Relaxed surfaces of BaPt3O4 (Pm-3n)

Miller indices refer to the conventional cell with roughly a = 5.9 Å. A slab's termination, or an adsorbate's site, needn't be the most stable one. Unless it was free, the lattice is the bulk crystal's, which may come from another functional.

A (211) slab (10 Ba, 40 O and 30 Pt atoms), relaxed in r2SCAN with the first 24 atoms held:
80
Lattice="8.4607 0 0 0 10.3622 0 0 0 28.0119" pbc="T T F"
Pt 7.403 4.318 12.174
Pt 1.058 9.499 12.174
O 2.115 0.864 12.785
O 6.346 0.864 12.785
O 2.115 6.045 12.785
O 6.346 6.045 12.785
Pt 5.288 2.591 13.395
Pt 3.173 7.772 13.395
Ba 0 1.727 14.006
O 0 4.318 14.006
Pt 2.115 4.318 14.006
O 4.23 4.318 14.006
Ba 0 6.908 14.006
O 0 9.499 14.006
O 4.23 9.499 14.006
Pt 6.346 9.499 14.006
Pt 3.173 0.864 14.617
Pt 5.288 6.045 14.617
O 2.115 2.591 15.227
O 6.346 2.591 15.227
O 2.115 7.772 15.227
O 6.346 7.772 15.227
Pt 7.403 4.318 15.838
Pt 1.058 9.499 15.838
O 2.471 2.603 8.242
O 5.99 7.784 8.242
Pt 3.632 4.1 8.512
Pt 4.829 9.281 8.512
Ba 0.022 3.511 8.749
Ba 8.439 8.692 8.749
O 4.294 0.82 8.952
O 4.166 6.001 8.952
O 0.203 0.925 9.334
Pt 2.273 0.938 9.282
Pt 6.188 6.119 9.282
O 8.258 6.106 9.334
Pt 5.449 2.482 9.605
Pt 3.012 7.663 9.605
O 6.428 4.223 10.304
O 2.032 9.404 10.304
O 1.826 4.327 10.538
O 6.635 9.509 10.538
Pt 7.508 0.893 11.012
Pt 0.952 6.074 11.012
O 8.424 2.692 11.476
Ba 4.196 5.153 11.474
O 0.037 7.873 11.476
Ba 4.265 10.334 11.474
Pt 2.021 2.68 11.729
Pt 6.44 7.861 11.729
O 4.064 2.582 11.784
O 4.396 7.763 11.784
O 4.396 0.872 16.228
O 4.064 6.053 16.228
Pt 6.44 0.774 16.283
Pt 2.021 5.955 16.283
O 0.037 0.762 16.535
Ba 4.196 3.482 16.538
O 8.424 5.943 16.535
Ba 4.265 8.663 16.538
Pt 0.952 2.561 16.999
Pt 7.508 7.742 16.999
O 1.826 4.308 17.474
O 6.635 9.489 17.474
O 6.428 4.412 17.708
O 2.032 9.594 17.708
Pt 3.012 0.972 18.407
Pt 5.449 6.153 18.407
Pt 6.188 2.516 18.73
O 8.258 2.529 18.678
O 0.203 7.71 18.678
Pt 2.273 7.697 18.73
O 4.166 2.634 19.06
O 4.294 7.815 19.06
Ba 0.022 5.124 19.263
Ba 8.439 10.305 19.263
Pt 3.632 4.535 19.5
Pt 4.829 9.716 19.5
O 5.99 0.852 19.769
O 2.471 6.033 19.769

A (221) slab (12 Ba, 48 O and 36 Pt atoms), relaxed in r2SCAN with the first 37 atoms held:
96
Lattice="8.4607 0 0 4.2303 12.691 0 0 0 27.7652" pbc="T T F"
O 2.115 5.64 11.888
O 6.346 5.64 11.888
O 4.23 11.986 11.888
O 8.461 11.986 11.888
Pt 10.576 11.986 11.888
Pt 9.518 3.878 12.387
Ba 8.461 7.051 12.387
Pt 7.403 10.223 12.387
O 4.23 2.115 12.886
Pt 6.346 2.115 12.886
O 8.461 2.115 12.886
O 6.346 8.461 12.886
O 10.576 8.461 12.886
Pt 1.058 0.353 13.384
Pt 3.173 6.698 13.384
Ba 4.23 9.871 13.384
O 4.23 4.935 13.883
Pt 6.346 4.935 13.883
O 8.461 4.935 13.883
O 6.346 11.281 13.883
O 10.576 11.281 13.883
Ba 4.23 0 14.381
Pt 3.173 3.173 14.381
Pt 9.518 9.518 14.381
O 2.115 1.41 14.88
O 6.346 1.41 14.88
O 4.23 7.756 14.88
Pt 6.346 7.756 14.88
O 8.461 7.756 14.88
Ba 8.461 2.82 15.378
Pt 9.518 5.993 15.378
Pt 11.633 12.338 15.378
O 2.115 4.23 15.877
O 6.346 4.23 15.877
O 4.23 10.576 15.877
Pt 6.346 10.576 15.877
O 8.461 10.576 15.877
O 0.695 0.151 7.7
Pt 2.235 1.225 7.788
O 4.095 1.163 8.037
Ba 4.336 8.463 8.015
O 6.442 6.994 8.222
Pt 12.256 11.483 8.537
Pt 5.43 5.362 8.677
O 4.26 3.684 8.787
Pt 2.179 3.839 8.757
O 8.697 3.78 8.951
O 10.93 10.048 9.022
Ba 8.548 11.298 8.986
O 6.399 9.704 9.159
Pt 5.121 1.939 9.53
Pt 7.461 8.035 9.551
Pt 2.145 6.338 9.701
O 8.593 6.342 9.801
O 4.188 6.517 9.827
O 6.103 0.186 10.051
Ba 8.464 1.434 10.11
O 6.436 12.499 10.208
Pt 7.585 4.653 10.363
Pt 5.416 10.817 10.554
O 4.264 9.073 10.791
O 6.416 2.883 10.929
Pt 10.67 9.222 10.873
O 8.554 9.298 10.862
O 2.085 2.673 11.133
Ba 4.178 4.243 11.365
Pt 5.26 7.393 11.412
Pt 3.103 0.973 11.569
Pt 3.096 8.887 16.201
Pt 5.164 2.439 16.333
O 10.555 7.189 16.649
Ba 4.236 5.71 16.689
O 6.578 6.9 16.724
Pt 2.054 0.664 16.85
O 8.419 0.536 16.936
O 4.125 0.745 16.937
Pt 9.483 11.701 17.227
Pt 7.575 5.144 17.328
O 10.535 9.987 17.589
O 4.042 3.238 17.799
Ba 8.511 8.286 17.767
Pt 2.041 3.204 17.922
O 8.47 3.378 17.952
Pt 7.295 1.788 18.245
Pt 6.537 10.509 18.544
O 6.389 12.496 18.628
O 6.124 0.152 18.678
O 8.778 5.887 18.748
Ba 3.783 11.245 18.88
Pt 2.112 5.495 19.198
O 6.224 8.751 19.311
Pt 5.646 4.588 19.489
Ba 4.091 1.413 19.59
O 4.019 5.686 19.645
Pt 5.243 7.182 19.554
O 6.428 2.853 19.654

A (110) slab (6 Ba, 24 O and 18 Pt atoms), relaxed in r2SCAN:
48
Lattice="5.9826 0 0 0 8.4607 0 0 0 28.491" pbc="T T F"
Pt 4.487 6.346 7.676
O 3.587 4.73 7.903
O 5.386 7.961 7.903
Pt 0.062 0.815 9.12
Pt 2.929 3.416 9.12
Ba 5.971 4.311 9.629
Ba 3.003 8.38 9.629
O 1.496 2.115 10.097
O 4.487 2.115 10.192
O 1.496 6.346 10.403
O 4.487 6.346 10.461
Pt 2.981 5.328 11.317
Pt 0.01 7.363 11.317
O 1.608 0.037 12.093
O 4.397 0.036 12.106
Pt 1.496 2.115 12.14
O 1.383 4.193 12.093
O 4.577 4.194 12.106
Pt 4.487 2.115 12.17
Pt 5.98 5.254 13.192
Pt 2.994 7.437 13.192
Ba 0 0 14.246
O 1.496 2.115 14.248
Ba 2.991 4.23 14.246
O 1.496 6.346 14.212
O 4.487 6.346 14.243
O 4.487 2.115 14.279
Pt 2.989 1.024 15.299
Pt 0.003 3.207 15.299
Pt 1.496 6.346 16.321
O 1.406 4.266 16.385
O 4.599 4.268 16.398
Pt 4.487 6.346 16.351
O 1.586 8.425 16.385
O 4.375 8.423 16.398
Pt 5.973 1.098 17.174
Pt 3.001 3.132 17.174
O 1.496 2.115 18.03
O 4.487 2.115 18.088
O 1.496 6.346 18.299
O 4.487 6.346 18.394
Ba 2.979 0.081 18.862
Ba 0.012 4.149 18.862
Pt 3.054 5.045 19.371
Pt 5.92 7.646 19.371
O 0.596 0.5 20.588
O 2.395 3.731 20.588
Pt 1.496 2.115 20.815
